Relaxed surfaces of As2Te2S (R-3m)

Miller indices refer to the conventional cell with roughly a = 3.9 Å, c = 29.6 Å. A slab's termination, or an adsorbate's site, needn't be the most stable one. Unless it was free, the lattice is the bulk crystal's, which may come from another functional.

A (0001) slab (4 As, 2 S and 4 Te atoms), relaxed in r2SCAN:
10
Lattice="3.9193 0 0 -1.9596 3.3942 0 0 0 30.6693" pbc="T T F"
Te 0 0 7.14
As 1.96 1.131 8.763
S 0 2.263 10.327
As 0 0 11.888
Te 1.96 1.131 13.518
Te 0 2.263 17.152
As 0 0 18.781
S 1.96 1.131 20.342
As 0 2.263 21.906
Te 0 0 23.529

A (0001) slab (6 As, 3 S and 6 Te atoms), relaxed in r2SCAN with the first 5 atoms held:
15
Lattice="3.9193 0 0 -1.9596 3.3942 0 0 0 40.6942" pbc="T T F"
Te 0 2.263 17.155
As 0 0 18.78
S 1.96 1.131 20.347
As 0 2.263 21.915
Te 0 0 23.539
Te 0 0 7.14
As 1.96 1.131 8.763
S 0 2.263 10.327
As 0 0 11.888
Te 1.96 1.131 13.518
Te 1.96 1.131 27.177
As 0 2.263 28.806
S 0 0 30.367
As 1.96 1.131 31.931
Te 0 2.263 33.554
